Relaxed structures from a DFT study of CH3C(C)OH adsorbed on Ru/Si-terminated CsCl-type RuSi(110)

They can include metastable forms and reference structures, such as a clean host or a free molecule. Learned potentials proposed many of the starting structures, and made any amorphous part.

A slab (C3H4ORu32Si32), relaxed in rev-vdW-DF2 with the first 32 atoms held:
72
Lattice="10.1525 0 0 -3.3842 9.5719 0 0 0 22.5" pbc="T T F"
Ru 0.846 1.196 6
Si 3.384 1.196 6
Ru 5.922 1.196 6
Si 8.46 1.196 6
Si 0 3.59 6
Ru 2.538 3.59 6
Si 5.076 3.59 6
Ru 7.614 3.59 6
Ru -0.846 5.982 6
Si 1.692 5.982 6
Ru 4.23 5.982 6
Si 6.768 5.982 6
Si -1.692 8.375 6
Ru 0.846 8.375 6
Si 3.384 8.375 6
Ru 5.922 8.375 6
Si 0 0 8.072
Ru 2.538 0 8.072
Si 5.076 0 8.072
Ru 7.614 0 8.072
Ru -0.846 2.393 8.072
Si 1.692 2.393 8.072
Ru 4.23 2.393 8.072
Si 6.768 2.393 8.072
Si -1.692 4.786 8.072
Ru 0.846 4.786 8.072
Si 3.384 4.786 8.072
Ru 5.922 4.786 8.072
Ru -2.538 7.179 8.072
Si 0 7.179 8.072
Ru 2.538 7.179 8.072
Si 5.076 7.179 8.072
Ru 0.826 1.206 10.073
Ru 5.92 1.187 10.085
Si -0.009 3.576 10.149
Ru 2.555 3.579 10.086
Ru 7.622 3.595 10.086
Ru 4.236 5.985 10.09
Ru 0.845 8.352 10.146
Ru 5.901 8.393 10.082
Si 3.382 1.202 10.165
Si 8.455 1.196 10.186
Si 5.089 3.581 10.184
Ru -0.826 5.992 10.152
Si 1.7 5.967 10.187
Si 6.76 5.982 10.166
Si -1.728 8.399 10.169
Si 3.384 8.368 10.183
Ru 2.499 0.083 12.11
Ru -0.836 2.419 12.12
Ru 4.256 2.354 12.131
Ru 5.961 4.784 12.126
Ru 7.529 7.193 12.112
Ru 4.203 9.569 12.128
Si 10.137 0.013 12.237
Si 6.784 2.403 12.236
Ru 0.954 4.712 12.168
Si 3.482 4.703 12.208
Ru 2.609 7.069 12.174
Si 1.684 9.52 12.229
Si -1.64 4.828 12.266
Si 5.04 7.161 12.344
Si -0.235 7.358 12.319
Si 1.712 2.425 12.382
C 0.918 6.41 13.385
H 1.939 4.739 14.695
C 1.452 6.564 14.661
H 0.949 8.631 14.974
O 1.998 5.519 15.305
C 1.34 7.771 15.53
H 2.318 8.027 15.964
H 0.658 7.541 16.366

A slab (C3H4ORu32Si32), relaxed in rev-vdW-DF2 with the first 32 atoms held:
72
Lattice="10.1525 0 0 -3.3842 9.5719 0 0 0 22.5" pbc="T T F"
Ru 0.846 1.196 6
Si 3.384 1.196 6
Ru 5.922 1.196 6
Si 8.46 1.196 6
Si 0 3.59 6
Ru 2.538 3.59 6
Si 5.076 3.59 6
Ru 7.614 3.59 6
Ru -0.846 5.982 6
Si 1.692 5.982 6
Ru 4.23 5.982 6
Si 6.768 5.982 6
Si -1.692 8.375 6
Ru 0.846 8.375 6
Si 3.384 8.375 6
Ru 5.922 8.375 6
Si 0 0 8.072
Ru 2.538 0 8.072
Si 5.076 0 8.072
Ru 7.614 0 8.072
Ru -0.846 2.393 8.072
Si 1.692 2.393 8.072
Ru 4.23 2.393 8.072
Si 6.768 2.393 8.072
Si -1.692 4.786 8.072
Ru 0.846 4.786 8.072
Si 3.384 4.786 8.072
Ru 5.922 4.786 8.072
Ru -2.538 7.179 8.072
Si 0 7.179 8.072
Ru 2.538 7.179 8.072
Si 5.076 7.179 8.072
Ru 0.859 1.188 10.086
Ru 5.947 1.204 10.145
Ru 2.522 3.602 10.077
Ru -0.849 5.973 10.086
Ru 4.206 5.995 10.079
Ru 0.851 8.384 10.088
Ru 5.923 8.368 10.087
Si 3.377 1.197 10.167
Si 8.48 1.193 10.189
Si 0.007 3.599 10.152
Si 5.039 3.617 10.169
Ru 7.615 3.567 10.152
Si 1.69 5.986 10.186
Si 6.767 5.992 10.164
Si -1.683 8.369 10.185
Si 3.39 8.374 10.178
Ru 4.148 2.399 12.113
Ru 0.822 4.762 12.12
Ru 5.882 4.871 12.108
Ru -2.524 7.142 12.125
Ru 2.531 7.206 12.125
Ru -0.811 9.569 12.133
Si 5.114 0.022 12.226
Ru -0.746 2.312 12.176
Si 3.368 4.795 12.234
Si -0.005 7.163 12.232
Si -3.284 9.502 12.211
Ru 4.36 9.529 12.173
Si 6.537 2.571 12.281
Si 8.443 4.734 12.272
Si 1.675 2.374 12.377
Si 5.081 7.215 12.353
C 7.78 1.762 13.374
C 7.637 1.178 14.631
H 5.759 1.566 14.714
H 9.691 0.637 14.959
O 6.459 1.186 15.295
C 8.742 0.679 15.503
H 5.115 9.26 15.912
H 8.85 1.372 16.355

A slab (C3H4ORu32Si32), relaxed in rev-vdW-DF2 with the first 32 atoms held:
72
Lattice="10.1525 0 0 -3.3842 9.5719 0 0 0 22.5" pbc="T T F"
Ru 0.846 1.196 6
Si 3.384 1.196 6
Ru 5.922 1.196 6
Si 8.46 1.196 6
Si 0 3.59 6
Ru 2.538 3.59 6
Si 5.076 3.59 6
Ru 7.614 3.59 6
Ru -0.846 5.982 6
Si 1.692 5.982 6
Ru 4.23 5.982 6
Si 6.768 5.982 6
Si -1.692 8.375 6
Ru 0.846 8.375 6
Si 3.384 8.375 6
Ru 5.922 8.375 6
Si 0 0 8.072
Ru 2.538 0 8.072
Si 5.076 0 8.072
Ru 7.614 0 8.072
Ru -0.846 2.393 8.072
Si 1.692 2.393 8.072
Ru 4.23 2.393 8.072
Si 6.768 2.393 8.072
Si -1.692 4.786 8.072
Ru 0.846 4.786 8.072
Si 3.384 4.786 8.072
Ru 5.922 4.786 8.072
Ru -2.538 7.179 8.072
Si 0 7.179 8.072
Ru 2.538 7.179 8.072
Si 5.076 7.179 8.072
Ru 0.844 1.184 10.083
Ru 5.896 1.206 10.079
Ru 2.542 3.595 10.086
Ru 7.607 3.581 10.09
Ru -0.835 5.971 10.086
Ru 4.255 5.986 10.147
Si -1.683 8.388 10.149
Ru 0.829 8.385 10.075
Si 3.383 1.202 10.184
Si 8.46 1.205 10.162
Si 0.012 3.582 10.182
Si 5.082 3.589 10.184
Si 1.687 5.984 10.167
Si 6.787 5.985 10.19
Si 3.352 8.4 10.17
Ru 5.919 8.351 10.156
Ru 7.576 0.089 12.11
Ru -0.826 2.354 12.12
Ru 4.222 2.422 12.126
Ru 0.885 4.782 12.133
Ru 2.453 7.194 12.111
Ru -0.867 9.553 12.12
Si 5.062 0.018 12.23
Si 1.69 2.381 12.236
Si -1.588 4.71 12.196
Ru 6.06 4.75 12.189
Si 3.422 4.811 12.224
Ru -2.433 7.105 12.176
Si 4.837 7.367 12.329
Si 6.751 9.516 12.269
Si 6.781 2.43 12.355
Si -0.019 7.161 12.375
C 6.111 6.556 13.376
C 5.973 5.7 14.471
H 8.067 5.328 14.862
O 4.73 5.659 15.075
C 7.093 5.225 15.355
H 6.961 4.173 15.649
H 4.728 4.957 15.751
H 7.102 5.842 16.271

A slab (C3H4ORu32Si32), relaxed in rev-vdW-DF2 with the first 32 atoms held:
72
Lattice="10.1525 0 0 -3.3842 9.5719 0 0 0 22.5" pbc="T T F"
Ru 0.846 1.196 6
Si 3.384 1.196 6
Ru 5.922 1.196 6
Si 8.46 1.196 6
Si 0 3.59 6
Ru 2.538 3.59 6
Si 5.076 3.59 6
Ru 7.614 3.59 6
Ru -0.846 5.982 6
Si 1.692 5.982 6
Ru 4.23 5.982 6
Si 6.768 5.982 6
Si -1.692 8.375 6
Ru 0.846 8.375 6
Si 3.384 8.375 6
Ru 5.922 8.375 6
Si 0 0 8.072
Ru 2.538 0 8.072
Si 5.076 0 8.072
Ru 7.614 0 8.072
Ru -0.846 2.393 8.072
Si 1.692 2.393 8.072
Ru 4.23 2.393 8.072
Si 6.768 2.393 8.072
Si -1.692 4.786 8.072
Ru 0.846 4.786 8.072
Si 3.384 4.786 8.072
Ru 5.922 4.786 8.072
Ru -2.538 7.179 8.072
Si 0 7.179 8.072
Ru 2.538 7.179 8.072
Si 5.076 7.179 8.072
Ru 0.843 1.198 10.091
Ru 5.923 1.196 10.099
Ru 2.534 3.582 10.08
Ru 7.591 3.606 10.116
Ru -0.846 5.981 10.099
Ru 4.232 5.981 10.082
Ru 0.867 8.361 10.114
Ru 5.928 8.382 10.08
Si 3.382 1.192 10.179
Si 8.463 1.202 10.181
Si -0.004 3.586 10.181
Si 5.076 3.586 10.188
Si 1.687 5.977 10.184
Si 6.772 5.985 10.188
Si -1.688 8.38 10.179
Si 3.388 8.382 10.184
Ru 7.632 0.006 12.126
Ru 4.216 2.381 12.128
Ru 9.293 2.403 12.124
Ru 0.847 4.768 12.126
Ru 5.868 4.825 12.149
Ru 2.587 7.146 12.144
Ru -2.531 7.197 12.128
Ru -0.841 9.569 12.12
Si 3.32 4.692 12.241
Si 5.145 7.273 12.24
Si 0.026 0.042 12.3
Si 1.662 2.355 12.299
Si 6.753 2.428 12.27
Si 8.423 4.79 12.269
Si 0.047 7.19 12.281
Si 1.698 9.525 12.281
C 4.223 5.989 13.381
H 2.626 7.133 14.667
C 4.159 6.041 14.773
H 5.144 4.284 15.445
O 3.2 6.728 15.382
H 6.14 5.735 15.47
C 5.122 5.362 15.676
H 4.867 5.521 16.73
